Relaxed structures from a DFT study of a single Ru adatom at an A step (with a square microfacet), with Ti in every third site of its edge, of Ru(0001)

They can include metastable forms and reference structures, such as a clean host or a free molecule. Learned potentials proposed many of the starting structures, and made any amorphous part.

A clean slab (Ru107Ti, net moment 0.9 μB), relaxed in r2SCAN+rVV10 with the first 54 atoms held:
108
Lattice="8.0898 0 0 0 19.1606 0 0 0 24.5" pbc="T T F"
Ru 0 9.274 2
Ru 2.697 9.274 2
Ru 5.393 9.274 2
Ru 1.348 0.453 2.173
Ru 4.045 0.453 2.173
Ru 6.742 0.453 2.173
Ru 1.348 11.552 2.518
Ru 4.045 11.552 2.518
Ru 6.742 11.552 2.518
Ru 0 2.73 2.691
Ru 2.697 2.73 2.691
Ru 5.393 2.73 2.691
Ru 0 13.829 3.037
Ru 2.697 13.829 3.037
Ru 5.393 13.829 3.037
Ru 1.348 5.007 3.21
Ru 4.045 5.007 3.21
Ru 6.742 5.007 3.21
Ru 1.348 16.106 3.555
Ru 4.045 16.106 3.555
Ru 6.742 16.106 3.555
Ru 0 7.284 3.728
Ru 2.697 7.284 3.728
Ru 5.393 7.284 3.728
Ru 0 18.383 4.073
Ru 2.697 18.383 4.073
Ru 5.393 18.383 4.073
Ru 1.348 9.561 4.246
Ru 4.045 9.561 4.246
Ru 6.742 9.561 4.246
Ru 1.348 1.499 4.592
Ru 4.045 1.499 4.592
Ru 6.742 1.499 4.592
Ru 0 11.838 4.765
Ru 2.697 11.838 4.765
Ru 5.393 11.838 4.765
Ru 0 3.776 5.11
Ru 2.697 3.776 5.11
Ru 5.393 3.776 5.11
Ru 1.348 14.116 5.283
Ru 4.045 14.116 5.283
Ru 6.742 14.116 5.283
Ru 1.348 6.053 5.629
Ru 4.045 6.053 5.629
Ru 6.742 6.053 5.629
Ru 0 16.393 5.801
Ru 2.697 16.393 5.801
Ru 5.393 16.393 5.801
Ru 0 8.33 6.147
Ru 2.697 8.33 6.147
Ru 5.393 8.33 6.147
Ru 1.348 18.67 6.32
Ru 4.045 18.67 6.32
Ru 6.742 18.67 6.32
Ru 1.349 10.616 6.661
Ru 4.045 10.617 6.66
Ru 6.741 10.617 6.662
Ru 0.001 1.811 6.842
Ru 2.697 1.798 6.849
Ru 5.392 1.812 6.842
Ru -0.001 12.896 7.179
Ru 2.697 12.892 7.18
Ru 5.394 12.896 7.179
Ru 1.334 4.069 7.337
Ru 4.059 4.069 7.337
Ru 6.741 4.061 7.365
Ru 1.35 15.168 7.711
Ru 4.043 15.168 7.711
Ru 6.742 15.169 7.708
Ru 2.697 6.338 7.88
Ru 5.394 6.343 7.881
Ru 8.088 6.343 7.882
Ru 0.005 17.436 8.203
Ru 2.697 17.437 8.212
Ru 5.388 17.436 8.203
Ru 1.347 8.613 8.389
Ru 4.046 8.613 8.388
Ru 6.742 8.614 8.388
Ru 1.357 0.565 8.745
Ru 4.036 0.565 8.745
Ru 6.742 0.556 8.737
Ru 0.002 10.933 8.941
Ru 2.696 10.925 8.934
Ru 5.391 10.933 8.941
Ru 0.015 2.861 9.279
Ru 2.697 2.911 9.251
Ru 5.379 2.861 9.279
Ru 1.348 13.181 9.363
Ru 4.045 13.18 9.362
Ru 6.741 13.175 9.362
Ru 1.344 5.114 9.705
Ru 4.049 5.113 9.705
Ru 6.742 5.112 9.708
Ru 2.697 15.444 9.884
Ru 0.008 15.466 9.873
Ru 5.386 15.466 9.873
Ru 2.697 7.426 10.209
Ru 5.394 7.43 10.21
Ru 8.089 7.43 10.21
Ru 1.337 17.717 10.374
Ru 4.057 17.717 10.374
Ru 6.741 17.728 10.367
Ru 1.351 9.586 10.687
Ru 4.044 9.585 10.687
Ru 6.741 9.587 10.687
Ti 2.698 0.985 10.844
Ru 5.421 0.727 10.882
Ru 8.062 0.727 10.882

A clean slab (Ru107Ti), relaxed in PBEsol with the first 54 atoms held:
108
Lattice="8.0733 0 0 0 19.1215 0 0 0 24.45" pbc="T T F"
Ru 0 9.256 1.996
Ru 2.691 9.256 1.996
Ru 5.382 9.256 1.996
Ru 1.345 0.452 2.168
Ru 4.037 0.452 2.168
Ru 6.728 0.452 2.168
Ru 1.345 11.528 2.513
Ru 4.037 11.528 2.513
Ru 6.728 11.528 2.513
Ru 0 2.725 2.686
Ru 2.691 2.725 2.686
Ru 5.382 2.725 2.686
Ru 0 13.8 3.03
Ru 2.691 13.8 3.03
Ru 5.382 13.8 3.03
Ru 1.345 4.997 3.203
Ru 4.037 4.997 3.203
Ru 6.728 4.997 3.203
Ru 1.345 16.073 3.548
Ru 4.037 16.073 3.548
Ru 6.728 16.073 3.548
Ru 0 7.269 3.72
Ru 2.691 7.269 3.72
Ru 5.382 7.269 3.72
Ru 0 18.345 4.065
Ru 2.691 18.345 4.065
Ru 5.382 18.345 4.065
Ru 1.345 9.542 4.238
Ru 4.037 9.542 4.238
Ru 6.728 9.542 4.238
Ru 1.345 1.496 4.582
Ru 4.037 1.496 4.582
Ru 6.728 1.496 4.582
Ru 0 11.814 4.755
Ru 2.691 11.814 4.755
Ru 5.382 11.814 4.755
Ru 0 3.769 5.1
Ru 2.691 3.769 5.1
Ru 5.382 3.769 5.1
Ru 1.345 14.087 5.272
Ru 4.037 14.087 5.272
Ru 6.728 14.087 5.272
Ru 1.345 6.041 5.617
Ru 4.037 6.041 5.617
Ru 6.728 6.041 5.617
Ru 0 16.359 5.79
Ru 2.691 16.359 5.79
Ru 5.382 16.359 5.79
Ru 0 8.313 6.135
Ru 2.691 8.313 6.135
Ru 5.382 8.313 6.135
Ru 1.345 18.632 6.307
Ru 4.037 18.632 6.307
Ru 6.728 18.632 6.307
Ru 1.345 10.594 6.647
Ru 4.037 10.594 6.647
Ru 6.728 10.595 6.648
Ru 0.001 1.807 6.828
Ru 2.691 1.793 6.836
Ru 5.381 1.807 6.828
Ru -0.001 12.868 7.167
Ru 2.691 12.864 7.168
Ru 5.383 12.868 7.167
Ru 1.332 4.059 7.325
Ru 4.05 4.059 7.325
Ru 6.728 4.053 7.352
Ru 1.347 15.135 7.695
Ru 4.035 15.135 7.695
Ru 6.728 15.136 7.693
Ru 2.691 6.323 7.866
Ru 5.383 6.328 7.866
Ru 8.072 6.328 7.866
Ru 0.005 17.4 8.187
Ru 2.691 17.402 8.196
Ru 5.377 17.4 8.187
Ru 1.345 8.595 8.372
Ru 4.037 8.595 8.372
Ru 6.728 8.596 8.372
Ru 1.355 0.563 8.727
Ru 4.027 0.563 8.727
Ru 6.728 0.555 8.715
Ru 0.002 10.909 8.924
Ru 2.691 10.901 8.917
Ru 5.38 10.909 8.924
Ru 2.691 2.898 9.236
Ru 0.014 2.851 9.263
Ru 5.368 2.851 9.263
Ru 1.345 13.156 9.349
Ru 4.037 13.156 9.349
Ru 6.728 13.151 9.348
Ru 1.341 5.104 9.688
Ru 4.041 5.104 9.688
Ru 6.728 5.103 9.692
Ru 0.007 15.432 9.854
Ru 2.691 15.412 9.865
Ru 5.375 15.432 9.854
Ru 2.691 7.405 10.19
Ru 5.383 7.408 10.192
Ru 8.072 7.408 10.192
Ru 6.728 17.687 10.347
Ru 1.335 17.682 10.355
Ru 4.047 17.682 10.355
Ru 1.347 9.561 10.666
Ru 4.035 9.561 10.666
Ru 6.728 9.562 10.666
Ti 2.691 0.97 10.832
Ru 5.412 0.719 10.853
Ru 8.043 0.719 10.853

A clean slab (Ru107Ti), relaxed in RPBE with the first 54 atoms held:
108
Lattice="8.2032 0 0 0 19.4292 0 0 0 24.8435" pbc="T T F"
Ru 0 9.405 2.028
Ru 2.734 9.405 2.028
Ru 5.469 9.405 2.028
Ru 1.367 0.46 2.203
Ru 4.102 0.46 2.203
Ru 6.836 0.46 2.203
Ru 1.367 11.714 2.554
Ru 4.102 11.714 2.554
Ru 6.836 11.714 2.554
Ru 0 2.769 2.729
Ru 2.734 2.769 2.729
Ru 5.469 2.769 2.729
Ru 0 14.023 3.079
Ru 2.734 14.023 3.079
Ru 5.469 14.023 3.079
Ru 1.367 5.077 3.255
Ru 4.102 5.077 3.255
Ru 6.836 5.077 3.255
Ru 1.367 16.331 3.605
Ru 4.102 16.331 3.605
Ru 6.836 16.331 3.605
Ru 0 7.386 3.78
Ru 2.734 7.386 3.78
Ru 5.469 7.386 3.78
Ru 0 18.64 4.131
Ru 2.734 18.64 4.131
Ru 5.469 18.64 4.131
Ru 1.367 9.695 4.306
Ru 4.102 9.695 4.306
Ru 6.836 9.695 4.306
Ru 1.367 1.52 4.656
Ru 4.102 1.52 4.656
Ru 6.836 1.52 4.656
Ru 0 12.005 4.832
Ru 2.734 12.005 4.832
Ru 5.469 12.005 4.832
Ru 0 3.829 5.182
Ru 2.734 3.829 5.182
Ru 5.469 3.829 5.182
Ru 1.367 14.313 5.357
Ru 4.102 14.313 5.357
Ru 6.836 14.313 5.357
Ru 1.367 6.138 5.707
Ru 4.102 6.138 5.707
Ru 6.836 6.138 5.707
Ru 0 16.622 5.883
Ru 2.734 16.622 5.883
Ru 5.469 16.622 5.883
Ru 0 8.447 6.233
Ru 2.734 8.447 6.233
Ru 5.469 8.447 6.233
Ru 1.367 18.931 6.408
Ru 4.102 18.931 6.408
Ru 6.836 18.931 6.408
Ru 1.367 10.765 6.752
Ru 4.102 10.765 6.752
Ru 6.836 10.766 6.752
Ru 0.001 1.836 6.936
Ru 2.734 1.822 6.944
Ru 5.468 1.836 6.936
Ru 2.734 13.071 7.281
Ru 5.47 13.075 7.28
Ru 8.202 13.075 7.28
Ru 1.353 4.126 7.439
Ru 4.116 4.126 7.439
Ru 6.836 4.119 7.468
Ru 1.369 15.381 7.818
Ru 4.099 15.381 7.818
Ru 6.836 15.381 7.816
Ru 2.734 6.426 7.991
Ru 5.47 6.431 7.992
Ru 8.202 6.431 7.992
Ru 0.005 17.68 8.318
Ru 2.734 17.681 8.326
Ru 5.464 17.68 8.318
Ru 1.366 8.733 8.506
Ru 4.102 8.733 8.506
Ru 6.836 8.734 8.506
Ru 1.375 0.574 8.868
Ru 4.093 0.574 8.868
Ru 6.836 0.566 8.861
Ru 0.002 11.084 9.064
Ru 2.734 11.076 9.056
Ru 5.466 11.084 9.064
Ru 0.015 2.899 9.402
Ru 5.454 2.899 9.402
Ru 2.734 2.95 9.379
Ru 1.367 13.367 9.49
Ru 4.102 13.367 9.49
Ru 6.836 13.362 9.489
Ru 1.363 5.185 9.837
Ru 4.105 5.185 9.837
Ru 6.836 5.185 9.841
Ru 0.007 15.682 10.008
Ru 2.734 15.66 10.019
Ru 5.461 15.682 10.008
Ru 2.734 7.528 10.35
Ru 5.47 7.532 10.352
Ru 8.202 7.532 10.352
Ru 1.356 17.966 10.518
Ru 4.113 17.966 10.518
Ru 6.836 17.972 10.509
Ru 1.368 9.716 10.836
Ru 4.1 9.716 10.836
Ru 6.836 9.717 10.836
Ru 5.496 0.725 11.036
Ru 8.176 0.725 11.036
Ti 2.734 0.993 10.991
